Relaxed structures: F-43m GaSb(110) on I-42m Cu2CdSnTe4(001)

3 cells of GaSb(110) on 2 of Cu2CdSnTe4(001), with [001] along [100]; the film is strained by +1.7% and −4.1% in the plane and +0.2% along its normal. The learned potential PET-MAD placed the film on the substrate, for up to three pairs of terminations. DFT then relaxed up to 6 Å on each side of the interface, with the rest of the substrate held and the rest of the film rigid, and the same atoms of each slab alone.

The interface (8 Cd, 16 Cu, 33 Ga, 33 Sb, 8 Sn and 32 Te atoms), relaxed in r2SCAN+rVV10:
130
Lattice="6.2137 0 0 0 12.4273 0 0 0 60.48" pbc="T T F"
Cu 3.115 0.028 6.619
Te 4.884 1.679 6.613
Te 1.371 4.562 6.613
Cu 3.115 6.241 6.619
Te 4.884 7.892 6.613
Te 1.371 10.776 6.613
Cd 3.104 3.095 8.321
Cd 3.104 9.309 8.321
Sn 6.209 6.207 8.393
Sn 6.209 12.421 8.393
Te 1.55 1.54 10.13
Te 4.655 4.668 10.129
Te 1.55 7.753 10.13
Te 4.655 10.882 10.129
Cu 3.107 0 11.456
Cu 0 3.107 11.456
Cu 3.107 6.214 11.456
Cu 0 9.32 11.456
Te 4.648 1.566 12.79
Te 1.566 4.648 12.79
Te 4.648 7.78 12.79
Te 1.566 10.861 12.79
Cd 0 0 14.544
Sn 3.107 3.107 14.544
Cd 0 6.214 14.544
Sn 3.107 9.32 14.544
Te 1.566 1.566 16.298
Te 4.648 4.648 16.298
Te 1.566 7.78 16.298
Te 4.648 10.861 16.298
Cu 3.107 0 17.632
Cu 0 3.107 17.632
Cu 3.107 6.214 17.632
Cu 0 9.32 17.632
Te 4.673 1.541 18.965
Te 1.541 4.673 18.965
Te 4.673 7.755 18.965
Te 1.541 10.886 18.965
Sn 0 0 20.719
Cd 3.107 3.107 20.719
Sn 0 6.214 20.719
Cd 3.107 9.32 20.719
Te 1.541 1.541 22.473
Te 4.673 4.673 22.473
Te 1.541 7.755 22.473
Te 4.673 10.886 22.473
Cu 3.107 0 23.807
Cu 0 3.107 23.807
Cu 3.107 6.214 23.807
Cu 0 9.32 23.807
Te 4.684 1.552 25.103
Te 1.542 10.865 25.117
Te 1.524 4.681 25.161
Te 4.684 7.752 25.168
Sn 3.121 3.097 26.804
Sn 3.078 9.304 26.84
Cd 0.05 0.043 26.917
Cd 0.038 6.252 27.039
Te 4.444 11.027 28.534
Te 1.81 1.461 28.621
Te 4.495 4.679 28.652
Te 1.718 7.782 28.77
Cu 6.127 2.901 29.234
Cu 0.069 9.551 29.309
Sb 5.597 2.035 31.662
Sb 5.785 6.142 31.654
Sb 5.831 10.25 31.779
Ga 4.341 12.304 32.334
Ga 4.298 4.148 32.399
Ga 4.401 8.183 32.416
Ga 0.792 1.989 33.951
Ga 0.777 6.179 34.032
Sb 2.359 4.094 34.131
Ga 0.865 10.271 34.113
Sb 2.429 12.363 34.117
Sb 2.453 8.195 34.151
Sb 5.581 2.01 36.221
Ga 3.952 4.061 36.266
Sb 5.555 6.136 36.26
Ga 3.982 8.208 36.304
Sb 5.557 10.292 36.273
Ga 3.974 12.381 36.279
Ga 0.852 2.004 38.431
Sb 2.444 4.074 38.431
Ga 0.852 6.147 38.431
Sb 2.444 8.217 38.431
Ga 0.852 10.289 38.431
Sb 2.444 12.359 38.431
Sb 5.55 2.003 40.596
Ga 3.958 4.075 40.596
Sb 5.55 6.146 40.596
Ga 3.958 8.218 40.596
Sb 5.55 10.288 40.596
Ga 3.958 12.36 40.596
Ga 0.852 2.004 42.762
Sb 2.444 4.074 42.762
Ga 0.852 6.147 42.762
Sb 2.444 8.217 42.762
Ga 0.852 10.289 42.762
Sb 2.444 12.359 42.762
Sb 5.55 2.003 44.927
Ga 3.958 4.075 44.927
Sb 5.55 6.146 44.927
Ga 3.958 8.218 44.927
Sb 5.55 10.288 44.927
Ga 3.958 12.36 44.927
Ga 0.852 2.004 47.093
Sb 2.444 4.074 47.093
Ga 0.852 6.147 47.093
Sb 2.444 8.217 47.093
Ga 0.852 10.289 47.093
Sb 2.444 12.359 47.093
Ga 3.967 4.081 49.241
Ga 3.967 8.223 49.241
Ga 3.967 12.365 49.241
Sb 5.57 2.009 49.278
Sb 5.57 6.152 49.278
Sb 5.57 10.294 49.278
Sb 2.427 4.085 51.388
Sb 2.427 8.228 51.388
Sb 2.427 12.37 51.388
Ga 0.817 2.015 51.524
Ga 0.817 6.157 51.524
Ga 0.817 10.3 51.524
Ga 4.424 4.079 53.062
Ga 4.424 8.221 53.062
Ga 4.424 12.363 53.062
Sb 5.757 2.007 53.866
Sb 5.757 6.15 53.866
Sb 5.757 10.292 53.866

The strained slab of F-43m GaSb(110) alone (33 Ga and 33 Sb atoms), relaxed in r2SCAN+rVV10:
66
Lattice="6.2137 0 0 0 12.4273 0 0 0 35.84" pbc="T T F"
Sb 5.767 1.999 6.82
Sb 5.766 6.142 6.82
Sb 5.767 10.284 6.82
Ga 4.431 4.07 7.623
Ga 4.432 8.213 7.623
Ga 4.431 12.355 7.623
Ga 0.824 2.001 9.168
Ga 0.824 6.143 9.168
Ga 0.824 10.285 9.168
Sb 2.43 4.072 9.298
Sb 2.43 8.214 9.298
Sb 2.43 12.357 9.298
Sb 5.581 1.998 11.401
Ga 3.982 4.069 11.446
Sb 5.581 6.14 11.401
Ga 3.982 8.211 11.446
Sb 5.581 10.283 11.401
Ga 3.982 12.354 11.446
Ga 0.861 1.996 13.589
Sb 2.454 4.066 13.589
Ga 0.861 6.139 13.589
Sb 2.454 8.209 13.589
Ga 0.861 10.281 13.589
Sb 2.454 12.351 13.589
Sb 5.56 1.995 15.754
Ga 3.968 4.067 15.755
Sb 5.56 6.138 15.754
Ga 3.968 8.21 15.755
Sb 5.56 10.28 15.754
Ga 3.968 12.352 15.755
Ga 0.861 1.996 17.92
Sb 2.454 4.066 17.92
Ga 0.861 6.139 17.92
Sb 2.454 8.209 17.92
Ga 0.861 10.281 17.92
Sb 2.454 12.351 17.92
Sb 5.56 1.995 20.085
Ga 3.968 4.067 20.085
Sb 5.56 6.138 20.085
Ga 3.968 8.21 20.085
Sb 5.56 10.28 20.085
Ga 3.968 12.352 20.085
Ga 0.861 1.996 22.251
Sb 2.454 4.066 22.251
Ga 0.861 6.139 22.251
Sb 2.454 8.209 22.251
Ga 0.861 10.281 22.251
Sb 2.454 12.351 22.251
Sb 5.58 2.001 24.436
Ga 3.977 4.073 24.399
Sb 5.58 6.144 24.436
Ga 3.977 8.215 24.399
Sb 5.58 10.286 24.436
Ga 3.977 12.357 24.399
Sb 2.437 4.077 26.547
Sb 2.437 8.22 26.547
Sb 2.437 12.362 26.547
Ga 0.827 2.007 26.682
Ga 0.827 6.149 26.682
Ga 0.827 10.292 26.682
Ga 4.434 4.071 28.22
Ga 4.434 8.213 28.22
Ga 4.434 12.355 28.22
Sb 5.767 1.999 29.024
Sb 5.767 6.142 29.024
Sb 5.767 10.284 29.024
